Relaxed crystal structures

KPt6Si4 (P6/mmm), relaxed in r2SCAN:
{"group": "P6/mmm", "cell": {"a": 5.593, "c": 7.449}, "sites": [["K", "1a", 0, 0, 0], ["Si", "2c", "1/3", "2/3", 0], ["Si", "2d", "1/3", "2/3", 0.5], ["Pt", "6i", 0.5, 0, 0.2512]]}

Pt2ZnAl2Si (P-4m2), relaxed in r2SCAN:
{"group": "P-4m2", "cell": {"a": 4.158, "c": 5.79}, "sites": [["Al", "1a", 0, 0, 0], ["Al", "1b", 0.5, 0.5, 0], ["Zn", "1c", 0.5, 0.5, 0.5], ["Si", "1d", 0, 0, 0.5], ["Pt", "2g", 0, 0.5, 0.2525]]}

Pt2ZnAl2Si (I-42d), relaxed in r2SCAN:
{"group": "I-42d", "cell": {"a": 5.842, "c": 11.724}, "sites": [["Zn", "4a", 0, 0, 0], ["Si", "4b", 0, 0, 0.5], ["Al", "8c", 0, 0, 0.2423], ["Pt", "8d", 0.2711, 0.25, 0.125]]}

Pt2ZnAl2Si (I-42d), relaxed in PBEsol:
{"group": "I-42d", "cell": {"a": 5.827, "c": 11.715}, "sites": [["Zn", "4a", 0, 0, 0], ["Si", "4b", 0, 0, 0.5], ["Al", "8c", 0, 0, 0.2414], ["Pt", "8d", 0.2722, 0.25, 0.125]]}

Pt5Zn2AlSi7 (R3m), relaxed in r2SCAN:
{"group": "R3m", "cell": {"a": 4.071, "c": 50.625}, "sites": [["Pt", "3a", 0, 0, 0], ["Pt", "3a", 0, 0, 0.4093], ["Pt", "3a", 0, 0, 0.8054], ["Pt", "3a", 0, 0, 0.2062], ["Pt", "3a", 0, 0, 0.6035], ["Zn", "3a", 0, 0, 0.3575], ["Zn", "3a", 0, 0, 0.0517], ["Al", "3a", 0, 0, 0.8553], ["Si", "3a", 0, 0, 0.7545], ["Si", "3a", 0, 0, 0.4565], ["Si", "3a", 0, 0, 0.1565], ["Si", "3a", 0, 0, 0.554], ["Si", "3a", 0, 0, 0.2545], ["Si", "3a", 0, 0, 0.953], ["Si", "3a", 0, 0, 0.6546]]}

Pt5Cd2AlSi7 (R3m), relaxed in r2SCAN:
{"group": "R3m", "cell": {"a": 4.064, "c": 53.382}, "sites": [["Pt", "3a", 0, 0, 0], ["Pt", "3a", 0, 0, 0.4211], ["Pt", "3a", 0, 0, 0.8143], ["Pt", "3a", 0, 0, 0.2121], ["Pt", "3a", 0, 0, 0.6066], ["Cd", "3a", 0, 0, 0.3623], ["Cd", "3a", 0, 0, 0.0587], ["Al", "3a", 0, 0, 0.8618], ["Si", "3a", 0, 0, 0.7666], ["Si", "3a", 0, 0, 0.4657], ["Si", "3a", 0, 0, 0.1651], ["Si", "3a", 0, 0, 0.5596], ["Si", "3a", 0, 0, 0.2578], ["Si", "3a", 0, 0, 0.9556], ["Si", "3a", 0, 0, 0.6546]]}

Pt5Cd2AlSi7 (P3m1), relaxed in r2SCAN:
{"group": "P3m1", "cell": {"a": 4.109, "c": 17.837}, "sites": [["Si", "1b", "1/3", "2/3", 0.0636], ["Pt", "1a", 0, 0, 0.0997], ["Al", "1c", "2/3", "1/3", 0.1406], ["Si", "1a", 0, 0, 0.2363], ["Pt", "1c", "2/3", "1/3", 0.2835], ["Si", "1b", "1/3", "2/3", 0.3292], ["Si", "1c", "2/3", "1/3", 0.4257], ["Pt", "1b", "1/3", "2/3", 0.4623], ["Cd", "1a", 0, 0, 0.5431], ["Cd", "1b", "1/3", "2/3", 0.6359], ["Pt", "1c", "2/3", "1/3", 0.7261], ["Si", "1a", 0, 0, 0.7484], ["Si", "1c", "2/3", "1/3", 0.8588], ["Pt", "1a", 0, 0, 0.8904], ["Si", "1b", "1/3", "2/3", 0.9343]]}

Pt5Hg2AlSi7 (R3m), relaxed in r2SCAN:
{"group": "R3m", "cell": {"a": 4.048, "c": 54.397}, "sites": [["Pt", "3a", 0, 0, 0], ["Pt", "3a", 0, 0, 0.425], ["Pt", "3a", 0, 0, 0.817], ["Pt", "3a", 0, 0, 0.2139], ["Pt", "3a", 0, 0, 0.6077], ["Hg", "3a", 0, 0, 0.364], ["Hg", "3a", 0, 0, 0.061], ["Al", "3a", 0, 0, 0.8637], ["Si", "3a", 0, 0, 0.7707], ["Si", "3a", 0, 0, 0.4687], ["Si", "3a", 0, 0, 0.1678], ["Si", "3a", 0, 0, 0.5612], ["Si", "3a", 0, 0, 0.2587], ["Si", "3a", 0, 0, 0.9564], ["Si", "3a", 0, 0, 0.6543]]}

Pt5Cd2AlSi7 (Imm2), relaxed in r2SCAN:
{"group": "Imm2", "cell": {"a": 4.131, "b": 4.124, "c": 29.869}, "sites": [["Cd", "2a", 0, 0, -0.0001], ["Cd", "2a", 0, 0, 0.5], ["Si", "2a", 0, 0, 0.1083], ["Si", "2a", 0, 0, 0.6077], ["Al", "2a", 0, 0, 0.2027], ["Si", "2a", 0, 0, 0.7028], ["Si", "2a", 0, 0, 0.2976], ["Si", "2a", 0, 0, 0.7978], ["Si", "2a", 0, 0, 0.3918], ["Si", "2a", 0, 0, 0.8921], ["Pt", "2b", 0, 0.5, 0.067], ["Pt", "2b", 0, 0.5, 0.654], ["Pt", "2b", 0, 0.5, 0.252], ["Pt", "2b", 0, 0.5, 0.8449], ["Pt", "2b", 0, 0.5, 0.4325]]}

Pt5Cd2AlSi7 (C2/c), relaxed in r2SCAN:
{"group": "C2/c", "cell": {"a": 5.828, "b": 29.943, "c": 5.827, "beta": 90.02}, "sites": [["Cd", "4e", 0, -0.0003, 0.25], ["Cd", "4e", 0, 0.4997, 0.25], ["Si", "4e", 0, 0.1096, 0.25], ["Si", "4e", 0, 0.8918, 0.25], ["Si", "4e", 0, 0.6081, 0.25], ["Si", "4e", 0, 0.3934, 0.25], ["Al", "4e", 0, 0.2019, 0.25], ["Si", "4e", 0, 0.7974, 0.25], ["Si", "4e", 0, 0.7026, 0.25], ["Si", "4e", 0, 0.2965, 0.25], ["Pt", "4c", 0.25, 0.25, 0], ["Pt", "8f", 0.256, 0.155, 0.5058], ["Pt", "8f", 0.247, 0.0672, 0.0031]]}

Pt5Cd2AlSi7 (Cmm2), relaxed in r2SCAN:
{"group": "Cmm2", "cell": {"a": 8.127, "b": 8.195, "c": 15.089}, "sites": [["Pt", "2a", 0, 0, 0.0004], ["Pt", "2a", 0, 0, 0.4473], ["Pt", "2b", 0, 0.5, 0], ["Pt", "2b", 0, 0.5, 0.4474], ["Pt", "4c", 0.25, 0.25, 0.1763], ["Pt", "4c", 0.25, 0.25, 0.6229], ["Pt", "4c", 0.25, 0.25, 0.8061], ["Cd", "4d", 0.2496, 0, 0.311], ["Cd", "4e", 0, 0.2504, 0.3121], ["Al", "4e", 0, 0.2486, 0.903], ["Si", "4d", 0.25, 0, 0.0942], ["Si", "4d", 0.2517, 0, 0.5309], ["Si", "4d", 0.2521, 0, 0.9019], ["Si", "4d", 0.3518, 0, 0.7165], ["Si", "4e", 0, 0.1467, 0.7168], ["Si", "4e", 0, 0.2482, 0.5298], ["Si", "4e", 0, 0.2504, 0.0919]]}
